Relaxed crystal structures

SiTe (R3m), relaxed in r2SCAN+D4:
{"group": "R3m", "cell": {"a": 4.086, "c": 10.778}, "sites": [["Si", "3a", 0, 0, 0], ["Te", "3a", 0, 0, 0.4629]]}

SbP (R3m), relaxed in r2SCAN+D4:
{"group": "R3m", "cell": {"a": 3.928, "c": 10.396}, "sites": [["Sb", "3a", 0, 0, 0], ["P", "3a", 0, 0, 0.4617]]}
